Relaxed structures from a DFT study of one H2O molecule in amorphous InGaZnO4

They can include metastable forms, forms that only their symmetry keeps from distorting, and reference structures, such as a clean host or a free molecule. Many lattices were held, and may come from another functional. Learned potentials proposed many of the starting structures, and made any amorphous part.

A cell of the film with one added H2O (15 Ga, 2 H, 15 In, 61 O and 15 Zn atoms), relaxed in r2SCAN+rVV10:
108
Lattice="10.9419 -0.1545 -0.3054 -0.1543 10.8275 0.1585 -0.3011 0.157 10.7519" pbc="T T T"
Zn 6.925 0.783 -0.043
In 5.296 5.451 0.107
O 7.43 9.738 0.086
O 1.827 9.367 0.454
O 0.32 3.479 0.56
Zn 5.601 8.618 0.639
H 10.044 7.182 0.723
Ga 3.114 -0.026 0.838
In 10.159 1.262 0.942
O 1.805 5.845 0.867
O 8.578 7.189 1.001
O 0.08 7.563 1.051
H 0.709 6.768 1.153
O 4.287 7.08 1.152
O 2.951 1.905 1.252
O 4.674 10.281 1.261
O 6.301 1.841 1.432
Ga 4.689 2.766 1.479
O 9.936 10.092 1.513
O 9.105 3.11 1.601
Ga 8.397 9.069 1.629
O 4.836 4.544 2.161
O 6.71 8.926 2.472
In 0.591 9.017 2.48
In 0.132 4.096 2.576
In 3.101 6.026 2.61
In 5.828 0.035 2.824
Zn 7.748 2.473 2.76
Ga 8.853 6.535 2.793
O 2.138 10.501 2.811
O 0.24 2.001 3.134
O 9.577 8.206 3.243
In 2.361 1.705 3.259
O 2.001 7.668 3.318
O 4.496 1.702 3.419
O 2.126 4.227 3.407
O 10.145 5.403 3.36
O 7.145 6.291 3.353
O 7.707 0.615 3.474
Ga 5.807 4.998 3.713
Ga 6.22 7.906 3.945
O 4.757 6.648 4.041
O 6.877 3.553 4.067
Zn 2.915 9.137 4.165
O 4.821 9.425 4.459
In 10.745 1.767 4.952
Zn 10.226 8.817 5.019
In 5.526 2.368 5.118
O 4.584 4.287 5.192
O 9.759 10.621 5.226
Ga 8.185 0.412 5.319
O 2.051 1.887 5.298
Zn 10.313 5.603 5.325
O 8.781 2.253 5.405
In 2.449 4.015 5.541
O 7.159 8.227 5.51
O 1.444 9.457 5.499
O 6.301 0.519 5.793
O 0.302 4.042 5.896
Zn 4.186 6.621 5.853
O 8.444 5.366 6.086
O 10.557 7.319 6.251
Ga 5.034 9.771 6.33
O 2.424 5.957 6.435
Ga 8.258 3.6 6.531
Ga 7.449 6.825 6.643
In 1.863 0.262 6.699
O 3.842 8.249 6.872
O 3.943 0.186 6.978
O 6.532 3.064 7.016
In 1.681 7.91 7.024
Zn 5.216 4.457 7.238
O 5.729 6.291 7.214
O 8.334 0.274 7.43
O 0.326 1.527 7.394
O 3.546 3.524 7.53
Zn 6.676 1.213 7.704
Zn 0.21 3.469 7.748
O 5.961 9.266 7.9
O 9.281 3.296 8.086
Zn 2.658 5.175 8.288
O 8.163 7.33 8.307
Zn 10.155 7.377 8.306
Zn 9.686 1.268 8.413
O 1.491 9.625 8.355
Ga 4.962 7.724 8.499
In 7.815 9.454 8.874
O 1.017 6.844 9.027
Ga 3.919 10.631 8.964
O 5.456 1.081 9.133
Zn 4.031 2.499 9.09
O 1.335 4.064 9.153
O 3.779 6.367 9.217
O 9.852 9.127 9.166
O 2.836 0.906 9.703
O 3.983 8.977 9.679
Ga 0.454 10.185 9.802
O 9.567 5.619 9.885
O 8.396 1.626 10.104
Ga 7.799 6.547 10.057
O 6.101 7.406 10.065
O 0.127 1.075 10.215
In 8.612 3.704 10.187
O 6.931 4.909 10.243
Ga 0.437 5.289 10.264
Zn 1.524 2.515 10.395
O 4.185 3.705 10.527
In 2.445 7.693 10.454

A cell of the film with one added H2O (15 Ga, 2 H, 15 In, 61 O and 15 Zn atoms), relaxed in r2SCAN+rVV10:
108
Lattice="10.9419 -0.1545 -0.3054 -0.1543 10.8275 0.1585 -0.3011 0.157 10.7519" pbc="T T T"
Zn 6.915 0.83 -0.021
O 7.352 9.772 0.032
In 5.333 5.402 0.149
O 1.7 9.274 0.481
O 0.277 3.463 0.555
Zn 5.553 8.587 0.683
In 10.141 1.322 0.9
O 1.593 6.001 0.948
O 8.813 7.345 0.966
Ga 2.922 10.764 1.008
O 2.947 1.899 1.231
O 7.319 5.093 1.202
O 4.261 7.032 1.169
O 4.618 10.227 1.336
H 7.897 4.255 1.396
O 9.921 10.123 1.443
O 6.303 1.814 1.498
O 8.948 3.176 1.547
Ga 8.367 9.127 1.492
Ga 4.689 2.748 1.573
H 7.204 5.612 2.07
O 4.734 4.537 2.22
In 0.552 8.983 2.371
In 0.059 4.173 2.514
O 6.738 8.913 2.453
In 3.024 6.022 2.592
Ga 8.968 6.691 2.753
O 2.057 10.521 2.782
In 5.816 0.048 2.863
Zn 7.774 2.419 2.911
O 0.172 2.063 3.104
In 2.307 1.736 3.223
O 1.951 7.697 3.265
O 9.787 8.257 3.287
O 7.754 0.528 3.44
O 2.041 4.237 3.366
O 10.08 5.404 3.375
O 7.215 6.329 3.365
O 4.461 1.723 3.451
Ga 5.714 4.995 3.768
Ga 6.201 7.917 3.939
O 6.801 3.562 4.124
O 4.758 6.663 4.058
Zn 2.896 9.15 4.114
O 4.797 9.423 4.429
In 10.766 1.782 4.949
Zn 10.41 8.888 5.034
O 4.462 4.326 5.145
Ga 8.192 0.398 5.293
O 2.068 1.916 5.28
O 8.777 2.264 5.259
In 5.377 2.429 5.251
Zn 10.303 5.643 5.324
O 9.799 10.646 5.262
In 2.399 4.06 5.484
O 1.518 9.463 5.521
O 7.029 8.251 5.571
O 6.288 0.516 5.745
O 0.284 4.062 5.895
Zn 4.269 6.427 5.934
O 8.448 5.402 6.09
O 10.619 7.345 6.245
Ga 5.078 9.701 6.31
Ga 8.241 3.605 6.39
O 2.426 5.916 6.498
In 1.92 0.275 6.701
Ga 7.43 6.833 6.683
O 3.895 8.179 6.871
O 3.983 0.143 6.982
O 6.571 3.035 6.983
In 1.755 7.883 7.046
O 5.742 6.27 7.273
O 8.34 0.266 7.377
O 0.394 1.56 7.385
O 3.822 3.521 7.629
Zn 6.667 1.189 7.666
Zn 0.257 3.514 7.757
O 9.301 3.245 7.939
Zn 5.601 4.425 7.968
O 5.911 9.3 7.985
Zn 10.16 7.503 8.227
Zn 9.732 1.233 8.33
Zn 2.775 5.053 8.285
O 8.183 7.376 8.324
O 1.484 9.614 8.333
Ga 4.969 7.676 8.536
In 7.816 9.473 8.864
Ga 4.012 10.554 8.961
O 5.485 1.059 9.137
O 0.938 6.878 9.065
Zn 3.994 2.406 9.175
O 1.339 4.121 9.199
O 9.857 9.196 9.181
O 3.775 6.321 9.264
O 6.854 4.837 9.463
O 2.857 0.776 9.726
O 3.959 8.912 9.72
Ga 0.488 10.228 9.768
In 8.531 3.664 9.917
O 9.478 5.545 9.965
O 8.398 1.608 10.054
Ga 7.828 6.516 10.101
O 0.152 1.111 10.181
O 6.123 7.338 10.152
Ga 0.382 5.374 10.303
Zn 1.501 2.571 10.436
In 2.408 7.626 10.485
O 4.288 3.644 10.584

A cell of the film with one added H2O (15 Ga, 2 H, 15 In, 61 O and 15 Zn atoms), relaxed in r2SCAN+rVV10:
108
Lattice="10.7623 0.0658 0.0979 0.0632 10.8061 0.1781 0.0955 0.1814 10.9394" pbc="T T T"
In 1.582 4.729 0.112
In 9.936 1.99 0.266
O 7.663 8.463 0.357
O 2.817 10.605 0.365
O 3.464 2.353 0.514
In 6.445 4.623 0.608
O 8.519 0.45 0.698
O 6.309 2.557 0.785
O 0.21 6.251 0.997
O 0.109 8.938 0.99
In 3.802 6.831 1.116
Ga 4.046 0.732 1.16
Ga 9.468 5.193 1.282
O 10.563 3.642 1.438
O 5.676 10.664 1.545
O 2.844 4.886 1.753
O 0.121 0.89 1.882
O 5.789 6.276 1.904
Zn 7.351 7.51 1.994
In 1.636 10.101 2.099
O 2.683 8.211 2.288
O 7.875 4.007 2.399
Zn 3.34 3.006 2.475
Ga 6.733 2.518 2.577
O 8.864 6.407 2.641
Zn 10.648 7.558 2.715
O 3.185 0.901 2.791
In 9.05 10.703 2.851
O 7.497 9.084 3.21
In 0.08 2.49 3.309
O 5.166 3.29 3.285
O 7.232 1.039 3.536
Zn 1.981 5.184 3.54
Zn 5.997 10.299 3.466
Zn 5.373 5.342 3.563
Ga 8.389 5.11 3.93
O 9.969 9.052 3.948
O 1.913 3.25 3.955
O 0.943 6.688 4.147
Zn 2.887 7.85 4.133
O 3.689 5.872 4.187
O 1.611 10.111 4.324
O 9.828 0.979 4.43
O 9.866 4.141 4.428
O 4.575 9.707 4.516
Ga 3.176 0.153 4.564
O 6.795 4.988 4.856
Ga 8.186 8.549 4.888
Zn 5.299 3.09 5.222
O 8.884 6.815 5.332
Ga 10.702 10.168 5.377
Zn 8.078 1.159 5.464
O 3.898 1.523 5.569
O 6.517 7.98 5.626
Ga 10.703 6.832 5.786
Zn 2.502 2.857 5.861
O 3.532 7.787 5.914
Zn 3.867 5.796 6.121
O 8.733 9.903 6.119
Ga 5.019 8.944 6.22
O 6.65 2.272 6.334
Zn 10.002 3.914 6.317
O 4.062 3.859 6.557
In 7.124 6.224 6.57
O 0.486 8.29 6.594
O 9.06 2.297 6.841
O 2.774 10.245 6.774
O 6.079 10.384 6.848
H 1.727 10.509 6.838
O 0.977 3.032 7.037
O 0.451 10.765 7.003
O 10.63 5.59 7.139
In 5.141 1.263 7.487
H 3.074 10.826 7.529
O 5.32 5.998 7.575
O 8.124 4.81 7.742
O 2.562 5.828 7.697
In 2.502 7.892 7.706
Ga 7.636 3.041 7.899
In 7.664 9.703 8.023
Ga 1.278 4.569 8.102
In 10.434 1.548 8.169
O 4.441 8.702 8.204
Ga 10.784 9.281 8.299
O 7.59 7.595 8.376
In 4.463 4.368 8.633
O 3.507 0.86 8.678
O 5.97 2.825 8.835
In 9.286 6.044 9.02
O 9.441 10.367 9.033
In 5.646 7.314 9.219
O 1.652 9.126 9.206
O 2.596 3.71 9.366
O 8.738 2.437 9.472
O 10.282 7.815 9.485
O 0.155 4.728 9.585
O 6.561 10.775 9.607
Zn 3.553 9.78 9.73
O 0.777 1.538 9.815
Ga 2.595 1.851 9.972
Zn 7.13 1.605 10.343
O 5.072 5.591 10.321
O 2.486 6.875 10.464
Ga 0.91 7.853 10.679
O 8.35 5.52 10.845
O 4.904 8.539 10.836
Zn 9.345 9.707 10.927
Ga 6.31 9.729 11.125

A cell of the film with one added H2O (15 Ga, 2 H, 15 In, 61 O and 15 Zn atoms), relaxed in r2SCAN+rVV10:
108
Lattice="10.7623 0.0658 0.0979 0.0632 10.8061 0.1781 0.0955 0.1814 10.9394" pbc="T T T"
In 1.458 4.69 0.158
Ga 6.184 9.464 0.224
In 10.014 1.912 0.271
O 7.626 8.374 0.427
O 2.865 10.655 0.37
O 3.558 2.435 0.505
O 8.609 0.388 0.748
O 6.348 2.418 0.888
O 0.044 6.205 0.984
In 3.82 6.707 0.964
O 0.109 8.885 1.032
Ga 4.144 0.8 1.105
Ga 9.298 5.09 1.302
O 10.586 3.611 1.412
O 5.782 5.827 1.569
O 5.665 10.582 1.584
O 2.781 4.879 1.757
O 0.207 0.866 1.919
Zn 7.155 7.368 1.992
In 1.7 10.024 1.995
O 2.903 8.182 2.258
Zn 3.392 3.055 2.489
O 8.131 3.888 2.506
Ga 6.8 2.61 2.646
O 3.238 0.994 2.72
O 8.752 6.41 2.655
Zn 10.484 7.536 2.7
In 9.187 10.726 2.924
H 4.83 8.196 3.161
O 7.676 9.212 3.24
In 0.049 2.543 3.319
O 5.584 7.594 3.341
O 5.212 3.251 3.415
Zn 5.279 5.361 3.358
Zn 1.917 5.156 3.541
Zn 6.185 10.431 3.474
O 7.366 1.151 3.634
O 1.915 3.229 3.941
Ga 8.426 5.111 3.966
O 0.899 6.694 4.1
Zn 2.623 7.853 4.131
O 10.079 9.054 4.089
O 3.634 5.727 4.238
O 1.747 9.919 4.229
Ga 3.202 0.149 4.342
H 5.942 7.81 4.308
O 9.981 0.985 4.507
O 9.947 4.241 4.522
O 4.727 9.869 4.518
O 6.77 5.07 4.82
Ga 8.284 8.659 4.923
Zn 5.617 3.474 5.332
Ga 0.164 10.131 5.331
O 8.879 6.877 5.351
Zn 8.137 1.161 5.54
O 6.504 8.055 5.58
Zn 2.403 2.796 5.816
Ga 10.7 6.862 5.779
O 3.254 1.067 5.869
O 3.446 7.946 5.861
Zn 3.891 5.878 6.056
Ga 4.991 9.038 6.22
O 8.71 9.972 6.207
Zn 9.911 3.985 6.419
O 6.589 2.3 6.535
O 4.098 3.541 6.583
In 7.174 6.293 6.567
O 0.553 8.282 6.606
O 9.025 2.3 6.893
O 6.03 10.436 6.912
O 0.916 3.077 7.035
O 0.604 10.743 7.039
In 4.849 1.318 7.226
O 10.666 5.678 7.171
O 5.302 6.011 7.406
O 2.619 5.739 7.596
O 8.209 4.819 7.653
In 2.453 7.792 7.738
Ga 7.645 3.064 8.041
In 10.504 1.531 8.118
Ga 1.244 4.574 8.108
O 4.329 8.753 8.119
In 7.66 9.804 8.074
O 7.535 7.639 8.341
Ga 10.838 9.354 8.292
In 4.36 4.397 8.524
O 3.719 0.972 8.86
In 9.264 6.067 9.049
O 6.119 3.318 9.137
In 5.582 7.369 9.106
O 9.478 10.394 9.07
O 1.674 9.09 9.22
O 2.538 3.747 9.381
O 8.761 2.4 9.525
O 10.226 7.867 9.48
Zn 3.517 9.894 9.641
O 10.866 4.797 9.66
O 6.633 10.732 9.709
O 0.834 1.522 9.793
Ga 2.634 1.919 9.996
O 4.872 5.694 10.125
O 2.361 6.798 10.425
Zn 7.262 1.474 10.476
Ga 0.83 7.796 10.686
O 8.265 5.389 10.787
O 4.857 8.523 10.756
Zn 9.292 9.632 10.936
In 6.373 4.515 11.019

A cell of the film with one added H2O (15 Ga, 2 H, 15 In, 61 O and 15 Zn atoms), relaxed in r2SCAN+rVV10:
108
Lattice="11.1948 -0.2622 -0.1347 -0.2633 10.8024 -0.077 -0.1299 -0.0784 10.6733" pbc="T T T"
O 5.118 0.564 0.088
O 1.186 4.031 0.064
O -0.064 10.02 0.062
O 7.977 10.323 0.098
O 10.239 1.881 0.171
O 3.704 6.385 0.151
O 9.498 7.609 0.208
O 7.125 2.84 0.379
O 3.949 3.051 0.35
Ga 0.081 7.365 0.63
Ga 3.101 8.112 0.627
Ga 9.479 9.409 0.649
Zn 8.428 1.396 0.73
Zn 2.84 4.78 0.839
Zn 8.279 6.291 0.823
Ga 5.464 6.478 0.819
Zn 6.364 9.296 0.905
Zn 0.463 1.011 0.977
In 10.553 3.901 1.057
In 3.469 1.098 1.367
O 1.566 7.941 1.573
O 4.632 8.398 1.615
O 6.919 7.402 1.75
O 8.556 4.722 1.94
O 5.442 4.943 1.859
O 10.969 5.863 1.891
Ga 6.956 3.818 1.981
O 9.78 9.848 2.424
O 2.957 10.248 2.518
O 6.78 10.276 2.606
H 7.711 0.272 2.678
O 8.502 1.521 2.677
O 0.988 1.183 2.84
O 2.49 4.727 2.804
O 10.962 3.24 2.993
O 3.399 2.292 3.237
H 6.064 10.552 3.239
Zn 10.3 1.16 3.286
O 6.169 2.861 3.346
In 1.497 6.645 3.313
Ga 1.561 3.061 3.433
Ga 4.201 9.016 3.365
Zn 1.238 10.153 3.445
In 4.543 4.235 3.632
Zn 9.765 5.399 3.565
Ga 6.926 7.137 3.579
O 8.753 7.162 3.927
Ga 9.756 8.717 3.859
O 3.125 7.715 4.187
O 0.38 8.553 4.162
O 4.875 10.574 4.319
O 6.221 5.644 4.421
In 7.823 2.313 4.544
O 5.718 8.235 4.461
Ga 3.896 1.075 4.565
O 8.87 4.235 4.889
O 0.425 5.835 4.945
O 9.91 1.58 5.191
O 2.373 0.092 5.268
O 1.343 3.067 5.318
Zn 10.555 3.403 5.447
O 3.679 4.842 5.426
O 9.331 9.604 5.415
In 4.296 6.915 5.809
O 7.54 0.641 5.886
Zn 0.491 7.618 5.96
In 6.052 9.752 5.981
O 4.138 2.004 6.111
In 7.409 5.211 6.078
O 6.653 3.207 6.218
In 1.722 4.857 6.451
Ga 9.467 0.469 6.632
Ga 2.562 9.727 6.565
In 2.103 1.769 6.814
O 10.022 7.014 6.777
O 4.203 8.92 6.827
O 2.331 6.763 6.917
Ga 8.986 8.477 6.856
In 4.705 3.821 7.072
O 7.158 8.248 7.079
O 5.441 5.851 7.237
O 1.019 9.044 7.33
Ga 6.949 1.769 7.428
O -0.151 4.304 7.484
O 0.315 1.302 7.906
O 8.754 1.841 7.891
O 2.993 0.212 8.047
O 2.729 3.543 7.95
O 8.015 5.52 7.996
O 9.181 9.944 7.998
O 6.259 0.122 8.061
In 10.082 5.67 8.356
Zn 6.435 6.957 8.553
Zn 1.877 7.522 8.577
O 5.917 2.93 8.673
In 10.447 2.573 8.859
Zn 7.414 9.814 8.877
In 4.371 9.983 8.977
In 0.813 10.423 8.989
Zn 7.443 4.212 9.433
O 0.431 6.805 9.604
Zn 2.271 2.854 9.698
O 5.881 8.611 9.659
O 2.66 8.919 9.726
O 9.44 4.269 9.859
O 6.601 5.835 10.226
Ga 5.364 2.256 10.306
O 1.905 1.086 10.489

A cell of the film with one added H2O (15 Ga, 2 H, 15 In, 61 O and 15 Zn atoms), relaxed in r2SCAN+rVV10:
108
Lattice="11.1948 -0.2622 -0.1347 -0.2633 10.8024 -0.077 -0.1299 -0.0784 10.6733" pbc="T T T"
O 1.153 3.92 0.027
O -0.099 10.053 0.102
O 10.201 1.831 0.229
O 7.853 10.251 0.225
O 3.751 6.36 0.327
O 9.509 7.649 0.303
O 7.146 2.8 0.374
O 3.981 3.062 0.38
Ga 0.11 7.407 0.646
Ga 3.17 8.121 0.619
Ga 9.461 9.446 0.714
Zn 8.372 1.304 0.837
Zn 2.751 4.728 0.833
Ga 5.525 6.178 0.764
Zn 8.276 6.31 0.795
Zn 6.29 9.162 0.752
Zn 0.527 1.056 1.002
In 10.536 3.897 1.072
In 3.684 1.003 1.395
O 4.57 8.858 1.532
O 1.619 8.016 1.556
O 6.766 7.363 1.654
O 5.634 4.784 1.904
O 8.629 4.803 1.931
O -0.122 6.126 1.991
Ga 7.205 3.649 2.069
O 5.803 0.781 2.315
O 9.607 9.97 2.489
O 8.498 2.003 2.643
H 5.996 1.705 2.737
O 2.51 4.769 2.791
O 2.906 10.415 2.785
O 0.891 1.234 2.895
O 10.991 3.345 3.03
H 5.717 0.291 3.189
O 3.369 2.341 3.242
Zn 10.223 1.297 3.267
In 1.556 6.694 3.297
Ga 4.25 9.117 3.38
O 6.21 2.931 3.5
Ga 1.566 3.085 3.454
Ga 6.929 7.16 3.507
Zn 1.125 10.23 3.493
In 4.531 4.247 3.601
Zn 9.845 5.41 3.563
O 8.763 7.176 3.795
Ga 9.731 8.751 3.86
O 3.281 7.683 4.126
O 0.358 8.561 4.113
O 5.966 8.562 4.127
Ga 3.715 1.037 4.549
O 6.072 5.848 4.507
O 4.802 10.63 4.485
In 7.866 2.323 4.66
O 8.856 4.307 4.908
O 0.463 5.879 4.928
O 9.917 1.595 5.218
O 2.211 0.099 5.343
O 1.307 3.071 5.339
O 3.662 4.796 5.419
Zn 10.534 3.434 5.473
O 9.41 9.593 5.461
In 4.286 6.846 5.828
O 7.602 0.62 5.899
Zn 0.451 7.628 5.939
In 6.093 9.732 5.925
O 4.042 1.983 6.098
In 7.361 5.265 6.071
O 6.675 3.209 6.253
In 1.722 4.837 6.457
Ga 2.526 9.694 6.546
Ga 9.509 0.446 6.675
In 2.037 1.757 6.848
O 10.009 6.984 6.765
O 7.126 8.052 6.825
Ga 8.936 8.426 6.835
O 4.186 8.88 6.751
O 2.339 6.733 6.91
In 4.684 3.745 7.055
O 5.398 5.777 7.274
O 0.999 8.998 7.345
Ga 6.971 1.741 7.439
O -0.143 4.273 7.501
O 8.769 1.804 7.938
O 6.277 0.07 7.984
O 2.959 0.169 8.031
O 0.265 1.224 7.952
O 2.713 3.508 7.992
O 8.027 5.497 7.983
O 9.081 9.864 8.015
In 10.086 5.641 8.345
Zn 6.462 6.91 8.492
Zn 1.834 7.485 8.551
O 5.942 2.916 8.654
In 10.47 2.541 8.921
In 4.364 9.931 8.856
Zn 7.395 9.859 8.923
In 0.872 10.372 9.05
Zn 7.489 4.136 9.396
O 5.923 8.565 9.495
O 0.408 6.801 9.618
Zn 2.344 2.746 9.735
O 2.688 8.839 9.676
O 9.457 4.246 9.858
O 6.659 5.761 10.161
Ga 5.379 2.275 10.283
O 4.935 0.501 10.483
O 1.993 1 10.569

A cell of the film with one added H2O (15 Ga, 2 H, 15 In, 61 O and 15 Zn atoms), relaxed in r2SCAN+rVV10:
108
Lattice="10.9036 -0.0112 -0.0265 -0.0124 10.6995 -0.1014 -0.0265 -0.0996 10.9544" pbc="T T T"
O 5.248 0.03 0.049
O 8.073 5.529 -0.048
O 2.203 10.514 0.036
Ga 9.474 4.244 0.22
O 3.005 5.488 0.185
Ga 3.798 9.634 0.178
O 0.568 2.065 0.328
O 1.423 7.784 0.428
Ga 10.852 6.668 0.488
Zn 4.828 1.816 0.631
Zn 1.746 3.79 0.586
O 5.601 6.679 0.821
In 9.633 1.465 0.973
In 6.297 4.66 1.305
O 7.687 8.561 1.252
O 10.679 9.884 1.395
O 7.962 0.503 1.564
O 4.173 8.836 1.797
In 1.603 0.957 1.945
In 3.73 6.662 1.897
O 9.53 3.921 2.028
O 5.797 2.71 2.095
O 10.064 7.08 2.083
O 3.776 1.051 2.337
Zn 8.944 9.602 2.303
O 1.961 3.159 2.43
Zn 6.143 8.262 2.352
In 0.882 8.411 2.578
O 4.459 4.928 2.824
Zn 6.807 1.307 2.876
O 2.014 6.72 2.947
O 7.116 5.526 2.962
O 10.599 1.445 3.071
O 2.055 10.026 3.127
Zn 0.208 3.385 3.215
Ga 4.109 10.182 3.201
In 3.916 2.975 3.28
In 9.117 5.632 3.317
O 6.077 10.231 3.43
O 5.155 7.377 3.788
Ga 5.691 5.494 4.151
O 10.883 4.97 4.349
O 9.174 9.848 4.251
O 7.972 1.673 4.483
Zn 1.554 6.151 4.681
Ga 9.826 0.994 4.79
O 8.671 7.058 4.808
O 5.564 3.659 4.93
O 0.681 8.069 4.86
O 3.018 2.082 4.993
Zn 1.998 9.569 5.046
O 3.909 9.693 4.994
O 8.317 4.377 5.251
Ga 9.811 8.364 5.274
In 7.183 10.529 5.328
O 10.723 2.557 5.544
Ga 5.025 8.233 5.47
Ga 7.145 2.896 5.725
O 0.743 0.16 5.819
Ga 10.025 4.228 5.868
O 2.619 5.046 5.886
O 5.845 6.184 5.898
Ga 1.508 1.832 5.964
Zn 4.33 2.7 6.194
Zn 7.764 6.061 6.186
O 5.959 1.334 6.287
O 6.554 8.866 6.352
O 9.022 0.541 6.651
O 3.721 7.785 6.77
In 4.206 5.803 7.076
O 9.628 8.505 7.14
O 10.795 5.113 7.28
Zn 10.529 10.278 7.307
Ga 1.604 4.5 7.368
O 7.796 3.177 7.52
O 1.843 2.672 7.581
Zn 7.699 8.212 7.772
O 4.749 2.928 8.022
O 8.248 6.221 8.039
In 2.719 9.062 8.035
Ga 5.344 1.108 8.078
Zn 10.257 6.85 8.19
O 3.766 0.182 8.33
H 0.584 2.404 8.251
In 8.674 1.538 8.565
O 2.702 5.308 8.601
O 1.077 10.364 8.571
O 1.198 7.601 8.693
O 10.658 2.312 8.807
O 5.404 5.659 8.784
O 6.863 0.558 8.897
In 7.21 4.517 8.991
Zn 2.411 1.062 9.516
O 7.024 8.26 9.607
In 4.093 4.069 9.693
H 0.067 2.154 9.784
O 3.676 8.128 9.824
Ga 2.301 6.712 9.94
Zn 5.391 7.198 9.946
O 9.322 -0.067 10.055
O 9.812 7.543 10.174
In 0.223 9.423 10.315
O 8.615 2.73 10.424
O 5.946 3.555 10.489
O 3.164 2.47 10.648
In 7.227 10.203 10.585
O 0.192 4.903 10.797
Ga 8.084 7.294 10.845

A cell of the film with one added H2O (15 Ga, 2 H, 15 In, 61 O and 15 Zn atoms), relaxed in r2SCAN+rVV10:
108
Lattice="10.9036 -0.0112 -0.0265 -0.0124 10.6995 -0.1014 -0.0265 -0.0996 10.9544" pbc="T T T"
O 8.009 5.572 -0.024
O 5.206 10.674 -0.003
O 2.155 10.594 0.067
O 0.441 2.554 0.243
Ga 3.725 9.631 0.208
O 2.939 5.39 0.26
O 1.231 7.674 0.542
Zn 4.868 1.792 0.595
Ga 10.529 6.624 0.593
Zn 2.058 3.714 0.738
O 5.548 6.6 0.814
In 9.72 1.352 0.882
O 7.564 8.576 1.208
In 6.457 4.584 1.282
O 10.717 10.104 1.317
O 8.006 0.435 1.492
O 10.261 4.912 1.462
H 9.197 3.932 1.781
O 4.069 8.784 1.828
O 8.515 3.172 1.857
In 3.726 6.574 1.92
In 1.624 0.889 2.034
O 5.795 2.639 2.113
O 9.949 7.52 2.235
Zn 9.007 9.451 2.235
Zn 6.083 8.235 2.337
O 3.792 0.966 2.416
O 2.063 3.022 2.513
In 0.973 8.341 2.606
Zn 6.747 1.126 2.759
H 8.435 2.893 2.798
O 4.498 4.861 2.841
O 10.619 1.596 3.008
O 7.191 5.514 2.971
O 2.075 6.665 3.086
O 1.997 9.985 3.219
In 9.16 5.896 3.329
Ga 4.089 10.094 3.25
In 4.028 2.88 3.358
Zn 0.44 3.424 3.402
O 6.064 10.151 3.435
O 5.172 7.351 3.808
Ga 5.719 5.488 4.134
O 9.212 9.865 4.24
O 10.845 5.027 4.291
O 7.992 1.68 4.382
Ga 9.87 1.002 4.74
Zn 1.575 6.161 4.84
O 5.563 3.628 4.918
O 8.648 7.106 4.93
O 0.696 8.036 4.971
O 3.892 9.63 5.037
O 2.96 2.067 5.092
Zn 1.982 9.554 5.146
O 8.321 4.366 5.186
Ga 9.828 8.401 5.348
In 7.204 10.501 5.28
O 10.785 2.603 5.456
Ga 5.023 8.181 5.516
Ga 7.147 2.866 5.665
O 0.692 0.169 5.823
Ga 10.016 4.245 5.826
O 5.821 6.135 5.912
O 2.555 4.93 5.999
Ga 1.482 1.813 6.134
Zn 4.334 2.715 6.198
Zn 7.739 5.985 6.228
O 5.962 1.29 6.251
O 6.55 8.87 6.348
O 9.036 0.608 6.619
O 3.719 7.729 6.826
In 4.185 5.737 7.116
O 10.779 5.083 7.244
O 9.602 8.547 7.204
Zn 10.502 10.286 7.346
O 7.696 3.193 7.438
Ga 1.546 4.391 7.527
O 1.58 2.56 7.824
Zn 7.688 8.189 7.766
Ga 5.286 1.046 8.03
O 4.623 2.838 8.034
O 8.27 6.229 8.053
In 2.704 8.995 8.128
O 3.712 0.136 8.307
Zn 10.224 6.763 8.35
In 8.573 1.55 8.463
O 1.044 10.391 8.595
O 2.703 5.272 8.661
O 5.442 5.583 8.802
O 1.115 7.675 8.771
O 6.801 0.58 8.913
In 7.371 4.506 9.081
Zn 2.301 1.196 9.349
O 6.866 8.272 9.544
In 4.182 4.049 9.719
O 8.929 3.093 9.855
Zn 5.244 7.148 9.941
O 3.535 8.07 9.936
O 9.332 0.1 9.96
O 0.246 5.443 10.037
Ga 1.992 6.521 10.021
O 9.635 7.69 10.293
In 0.234 9.348 10.301
O 6.017 3.419 10.497
O 3.222 2.416 10.633
In 7.186 10.169 10.558
Ga 10.31 3.934 10.653
Ga 7.868 7.274 10.798
